Relaxed structures from a DFT study of SiHCl2 adsorbed on Rh(111)

They can include metastable forms and reference structures, such as a clean host or a free molecule. Learned potentials proposed many of the starting structures, and made any amorphous part.

A slab (Cl2HRh64Si), relaxed in rev-vdW-DF2 with the first 32 atoms held:
68
Lattice="10.7803 0 0 -5.3901 9.336 0 0 0 22.5" pbc="T T F"
Rh 0 1.556 6
Rh 2.695 1.556 6
Rh 5.39 1.556 6
Rh 8.085 1.556 6
Rh -1.347 3.89 6
Rh 1.347 3.89 6
Rh 4.043 3.89 6
Rh 6.738 3.89 6
Rh -2.695 6.224 6
Rh 0 6.224 6
Rh 2.695 6.224 6
Rh 5.39 6.224 6
Rh -4.043 8.558 6
Rh -1.348 8.558 6
Rh 1.348 8.558 6
Rh 4.043 8.558 6
Rh 1.347 0.778 8.2
Rh 4.043 0.778 8.2
Rh 6.738 0.778 8.2
Rh 9.433 0.778 8.2
Rh 0 3.112 8.2
Rh 2.695 3.112 8.2
Rh 5.39 3.112 8.2
Rh 8.085 3.112 8.2
Rh -1.347 5.446 8.2
Rh 1.347 5.446 8.2
Rh 4.043 5.446 8.2
Rh 6.738 5.446 8.2
Rh -2.695 7.78 8.2
Rh 0 7.78 8.2
Rh 2.695 7.78 8.2
Rh 5.39 7.78 8.2
Rh -0.007 0.012 10.362
Rh 2.69 0.004 10.358
Rh 5.386 0.002 10.359
Rh 8.08 0.008 10.366
Rh -1.35 2.343 10.363
Rh 1.337 2.346 10.371
Rh 4.036 2.34 10.359
Rh 6.737 2.34 10.364
Rh -2.694 4.672 10.362
Rh -0.001 4.675 10.399
Rh 2.676 4.668 10.384
Rh 5.387 4.67 10.366
Rh -4.04 6.999 10.361
Rh -1.348 6.997 10.372
Rh 1.332 6.995 10.385
Rh 4.033 7.004 10.362
Rh -0.015 1.538 12.522
Rh 2.701 1.542 12.516
Rh 5.387 1.563 12.526
Rh 8.075 1.563 12.533
Rh 4.057 3.897 12.525
Rh 6.728 3.894 12.531
Rh -2.733 6.236 12.525
Rh 2.712 6.243 12.524
Rh 5.382 6.233 12.528
Rh -4.055 8.563 12.525
Rh -1.366 8.586 12.516
Rh 1.352 8.579 12.523
Rh 4.038 8.563 12.529
Rh -1.365 3.89 12.606
Rh 1.387 3.87 12.612
Rh -0.009 6.279 12.608
Si -0.699 4.281 14.706
Cl 1.317 3.567 15.109
Cl -0.323 6.388 15.104
H -1.399 3.877 15.962

A slab (Cl2HRh64Si), relaxed in rev-vdW-DF2 with the first 32 atoms held:
68
Lattice="10.7803 0 0 -5.3901 9.336 0 0 0 22.5" pbc="T T F"
Rh 0 1.556 6
Rh 2.695 1.556 6
Rh 5.39 1.556 6
Rh 8.085 1.556 6
Rh -1.347 3.89 6
Rh 1.347 3.89 6
Rh 4.043 3.89 6
Rh 6.738 3.89 6
Rh -2.695 6.224 6
Rh 0 6.224 6
Rh 2.695 6.224 6
Rh 5.39 6.224 6
Rh -4.043 8.558 6
Rh -1.348 8.558 6
Rh 1.348 8.558 6
Rh 4.043 8.558 6
Rh 1.347 0.778 8.2
Rh 4.043 0.778 8.2
Rh 6.738 0.778 8.2
Rh 9.433 0.778 8.2
Rh 0 3.112 8.2
Rh 2.695 3.112 8.2
Rh 5.39 3.112 8.2
Rh 8.085 3.112 8.2
Rh -1.347 5.446 8.2
Rh 1.347 5.446 8.2
Rh 4.043 5.446 8.2
Rh 6.738 5.446 8.2
Rh -2.695 7.78 8.2
Rh 0 7.78 8.2
Rh 2.695 7.78 8.2
Rh 5.39 7.78 8.2
Rh 2.684 0.006 10.362
Rh 5.385 0.005 10.359
Rh 8.085 0.011 10.372
Rh 10.772 0.01 10.363
Rh 1.335 2.337 10.362
Rh 4.034 2.335 10.366
Rh 6.745 2.334 10.383
Rh 9.422 2.341 10.402
Rh -2.691 4.661 10.382
Rh -0.009 4.663 10.372
Rh 2.683 4.666 10.362
Rh 5.389 4.669 10.361
Rh -1.355 7.004 10.359
Rh 1.341 7.006 10.357
Rh 4.039 7.014 10.363
Rh 6.732 7.009 10.366
Rh 2.689 1.56 12.532
Rh 5.36 1.56 12.524
Rh 1.366 3.899 12.523
Rh 4.031 3.899 12.527
Rh 6.698 3.913 12.528
Rh -2.714 6.248 12.524
Rh 0 6.249 12.516
Rh 2.689 6.227 12.525
Rh 5.377 6.23 12.527
Rh 1.326 8.546 12.516
Rh 4.044 8.538 12.524
Rh -4.049 8.562 12.532
Rh -1.361 8.566 12.526
Rh 8.033 1.54 12.607
Rh 0.004 1.554 12.608
Rh -1.359 3.943 12.607
Si -0.697 1.954 14.699
Cl 8.067 1.238 15.104
Cl -1.069 4.06 15.104
H -0.006 1.55 15.96

A slab (Cl2HRh64Si), relaxed in rev-vdW-DF2 with the first 32 atoms held:
68
Lattice="10.7803 0 0 -5.3901 9.336 0 0 0 22.5" pbc="T T F"
Rh 0 1.556 6
Rh 2.695 1.556 6
Rh 5.39 1.556 6
Rh 8.085 1.556 6
Rh -1.347 3.89 6
Rh 1.347 3.89 6
Rh 4.043 3.89 6
Rh 6.738 3.89 6
Rh -2.695 6.224 6
Rh 0 6.224 6
Rh 2.695 6.224 6
Rh 5.39 6.224 6
Rh -4.043 8.558 6
Rh -1.348 8.558 6
Rh 1.348 8.558 6
Rh 4.043 8.558 6
Rh 1.347 0.778 8.2
Rh 4.043 0.778 8.2
Rh 6.738 0.778 8.2
Rh 9.433 0.778 8.2
Rh 0 3.112 8.2
Rh 2.695 3.112 8.2
Rh 5.39 3.112 8.2
Rh 8.085 3.112 8.2
Rh -1.347 5.446 8.2
Rh 1.347 5.446 8.2
Rh 4.043 5.446 8.2
Rh 6.738 5.446 8.2
Rh -2.695 7.78 8.2
Rh 0 7.78 8.2
Rh 2.695 7.78 8.2
Rh 5.39 7.78 8.2
Rh 0 -0.001 10.365
Rh 2.694 0.001 10.364
Rh 8.073 0 10.371
Rh 1.349 2.334 10.365
Rh 4.042 2.33 10.362
Rh 6.728 2.332 10.363
Rh 9.429 2.336 10.358
Rh -2.698 4.677 10.363
Rh -0.006 4.679 10.371
Rh 2.686 4.677 10.361
Rh 5.384 4.672 10.36
Rh -4.04 7.005 10.362
Rh -1.348 7.006 10.378
Rh 1.326 7.014 10.414
Rh 4.031 7.006 10.361
Rh -0.003 9.334 10.378
Rh -0.005 1.559 12.528
Rh 2.682 1.564 12.53
Rh 5.374 1.59 12.529
Rh 8.091 1.577 12.516
Rh -1.363 3.875 12.516
Rh 1.35 3.88 12.522
Rh 4.036 3.895 12.526
Rh 6.728 3.896 12.527
Rh -2.733 6.221 12.529
Rh 2.716 6.212 12.528
Rh 5.382 6.227 12.526
Rh -4.056 8.565 12.53
Rh 4.053 8.561 12.522
Rh -0.005 6.186 12.605
Rh -1.369 8.57 12.604
Rh 1.378 8.582 12.605
Si -0.709 8.189 14.708
Cl -0.328 6.083 15.104
Cl 1.307 8.908 15.104
H -1.409 8.594 15.964

A slab (Cl2HRh64Si), relaxed in rev-vdW-DF2 with the first 32 atoms held:
68
Lattice="10.7803 0 0 -5.3901 9.336 0 0 0 22.5" pbc="T T F"
Rh 0 1.556 6
Rh 2.695 1.556 6
Rh 5.39 1.556 6
Rh 8.085 1.556 6
Rh -1.347 3.89 6
Rh 1.347 3.89 6
Rh 4.043 3.89 6
Rh 6.738 3.89 6
Rh -2.695 6.224 6
Rh 0 6.224 6
Rh 2.695 6.224 6
Rh 5.39 6.224 6
Rh -4.043 8.558 6
Rh -1.348 8.558 6
Rh 1.348 8.558 6
Rh 4.043 8.558 6
Rh 1.347 0.778 8.2
Rh 4.043 0.778 8.2
Rh 6.738 0.778 8.2
Rh 9.433 0.778 8.2
Rh 0 3.112 8.2
Rh 2.695 3.112 8.2
Rh 5.39 3.112 8.2
Rh 8.085 3.112 8.2
Rh -1.347 5.446 8.2
Rh 1.347 5.446 8.2
Rh 4.043 5.446 8.2
Rh 6.738 5.446 8.2
Rh -2.695 7.78 8.2
Rh 0 7.78 8.2
Rh 2.695 7.78 8.2
Rh 5.39 7.78 8.2
Rh 2.684 0.009 10.363
Rh 5.387 0.007 10.365
Rh 8.083 0.025 10.394
Rh -1.349 2.339 10.366
Rh 1.346 2.345 10.369
Rh 4.034 2.338 10.368
Rh 6.742 2.334 10.382
Rh -0.005 4.666 10.372
Rh 2.672 4.662 10.394
Rh 5.381 4.669 10.362
Rh 8.084 4.667 10.357
Rh -1.353 7.007 10.362
Rh 1.342 7.008 10.362
Rh 4.033 7.012 10.365
Rh 6.729 7.009 10.364
Rh 5.382 9.333 10.352
Rh 0.013 1.532 12.542
Rh 2.708 1.554 12.531
Rh 5.375 1.56 12.531
Rh -1.381 3.928 12.512
Rh 4.041 3.897 12.533
Rh 6.713 3.914 12.524
Rh -2.707 6.235 12.525
Rh 2.689 6.237 12.527
Rh 5.379 6.229 12.528
Rh -0.014 6.253 12.523
Rh -4.045 8.549 12.532
Rh 4.041 8.544 12.533
Rh -1.357 8.564 12.527
Rh 1.335 8.56 12.529
Rh 8.073 1.57 12.622
Rh 1.333 3.905 12.619
Si -0.189 1.843 14.731
Cl 8.466 2.018 15.16
Cl 0.72 3.774 15.154
H 0.27 1.053 15.909

A slab (Cl2HRh64Si), relaxed in rev-vdW-DF2 with the first 32 atoms held:
68
Lattice="10.7803 0 0 -5.3901 9.336 0 0 0 22.5" pbc="T T F"
Rh 0 1.556 6
Rh 2.695 1.556 6
Rh 5.39 1.556 6
Rh 8.085 1.556 6
Rh -1.347 3.89 6
Rh 1.347 3.89 6
Rh 4.043 3.89 6
Rh 6.738 3.89 6
Rh -2.695 6.224 6
Rh 0 6.224 6
Rh 2.695 6.224 6
Rh 5.39 6.224 6
Rh -4.043 8.558 6
Rh -1.348 8.558 6
Rh 1.348 8.558 6
Rh 4.043 8.558 6
Rh 1.347 0.778 8.2
Rh 4.043 0.778 8.2
Rh 6.738 0.778 8.2
Rh 9.433 0.778 8.2
Rh 0 3.112 8.2
Rh 2.695 3.112 8.2
Rh 5.39 3.112 8.2
Rh 8.085 3.112 8.2
Rh -1.347 5.446 8.2
Rh 1.347 5.446 8.2
Rh 4.043 5.446 8.2
Rh 6.738 5.446 8.2
Rh -2.695 7.78 8.2
Rh 0 7.78 8.2
Rh 2.695 7.78 8.2
Rh 5.39 7.78 8.2
Rh 0.003 0.003 10.362
Rh 2.695 0.004 10.378
Rh 5.369 0.012 10.413
Rh 8.073 0.003 10.361
Rh -1.347 2.333 10.365
Rh 1.347 2.334 10.364
Rh 4.039 2.332 10.378
Rh 6.725 2.333 10.371
Rh 0.001 4.668 10.365
Rh 2.694 4.664 10.362
Rh 5.381 4.666 10.363
Rh 8.081 4.67 10.358
Rh -4.046 7.011 10.363
Rh -1.353 7.013 10.371
Rh 1.339 7.01 10.361
Rh 4.036 7.006 10.36
Rh -0.013 1.563 12.53
Rh 8.095 1.559 12.522
Rh -1.352 3.893 12.528
Rh 1.335 3.897 12.53
Rh 4.027 3.924 12.529
Rh 6.743 3.91 12.516
Rh -2.71 6.208 12.515
Rh 0.002 6.213 12.522
Rh 2.689 6.229 12.526
Rh 5.38 6.23 12.526
Rh 1.368 8.546 12.528
Rh -4.08 8.554 12.529
Rh 4.035 8.561 12.526
Rh 2.674 1.567 12.604
Rh 5.42 1.579 12.604
Rh -1.353 8.519 12.604
Si 3.331 1.184 14.709
Cl 5.345 1.906 15.106
Cl -1.675 8.415 15.105
H 2.63 1.586 15.965
